Relaxed structures from a DFT study of gaseous GaMe(nBu); name: butyl(methyl)gallium

They can include metastable forms and fragments. An ion may have rearranged or come apart. Learned potentials proposed many of the starting structures.

The neutral form of GaMe(nBu) (5 C, 1 Ga and 12 H atoms, doublet), relaxed in ωB97X-D3(BJ):
18
pbc="F F F"
Ga -1.711 0.791 -0.06
C -1.828 0.342 1.881
H -2.466 1.077 2.397
H -0.832 0.35 2.354
H -2.282 -0.65 2.029
C 0.109 -1.633 -0.525
C 1.297 -0.748 -0.904
C 1.235 0.673 -0.332
C 0.017 1.48 -0.8
H -0.049 -1.653 0.565
H -0.831 -1.301 -1.009
H 0.256 -2.672 -0.859
H 1.375 -0.694 -2.005
H 2.225 -1.232 -0.555
H 2.167 1.198 -0.611
H 1.245 0.613 0.772
H -0.017 1.534 -1.9
H 0.09 2.523 -0.438

The cation of GaMe(nBu) (5 C, 1 Ga and 12 H atoms, charge +1, singlet), relaxed in ωB97X-D3(BJ):
18
pbc="F F F"
Ga -1.05 0.694 0.594
C -2.398 0.074 1.802
H -2.947 0.927 2.23
H -1.932 -0.501 2.618
H -3.106 -0.579 1.268
C 0.348 -1.462 -0.228
C 1.365 -0.696 -1.079
C 1.538 0.765 -0.649
C 0.215 1.549 -0.578
H 0.476 -1.264 0.859
H -0.707 -1.277 -0.539
H 0.441 -2.553 -0.332
H 1.063 -0.75 -2.138
H 2.339 -1.202 -1.011
H 2.213 1.278 -1.352
H 2.041 0.799 0.333
H -0.268 1.616 -1.57
H 0.368 2.583 -0.227

The anion of GaMe(nBu) (5 C, 1 Ga and 12 H atoms, charge -1, singlet), relaxed in ωB97X-D3(BJ):
18
pbc="F F F"
Ga -1.188 0.782 -1.721
C -1.507 2.843 -1.617
H -0.544 3.335 -1.37
H -1.888 3.293 -2.551
H -2.213 3.088 -0.797
C 1.759 -2.366 0.687
C 1.17 -1.011 0.295
C -0.268 -0.797 0.773
C -0.83 0.553 0.328
H 2.796 -2.487 0.327
H 1.769 -2.496 1.784
H 1.161 -3.191 0.264
H 1.806 -0.199 0.695
H 1.186 -0.899 -0.804
H -0.893 -1.609 0.35
H -0.292 -0.941 1.876
H -1.832 0.722 0.778
H -0.191 1.381 0.702

The neutral form of Ga(nBu) (4 C, 1 Ga and 9 H atoms, singlet), relaxed in ωB97X-D3(BJ):
14
pbc="F F F"
Ga -1.351 -2.096 1.64
C -0.184 0.964 -1.706
C -0.496 0.463 -0.298
C 0.617 -0.397 0.309
C 0.272 -0.878 1.727
H 0.733 1.576 -1.71
H -0.022 0.122 -2.4
H -1.002 1.581 -2.11
H -1.441 -0.116 -0.319
H -0.691 1.32 0.371
H 1.562 0.178 0.289
H 0.792 -1.266 -0.356
H 0.094 -0.012 2.393
H 1.116 -1.44 2.171

The cation of Ga(nBu) (4 C, 1 Ga and 9 H atoms, charge +1, doublet), relaxed in ωB97X-D3(BJ):
14
pbc="F F F"
Ga 2.213 0.373 -0.734
C -0.541 0.548 -1.366
C -1.07 0.015 -0.036
C -0.038 -0.785 0.767
C 1.232 -0.036 1.102
H 0.109 1.442 -1.245
H -0.007 -0.231 -1.949
H -1.352 0.901 -2.021
H -1.935 -0.638 -0.228
H -1.448 0.854 0.571
H 0.2 -1.735 0.256
H -0.479 -1.084 1.738
H 2.007 -0.604 1.639
H 1.109 0.982 1.505
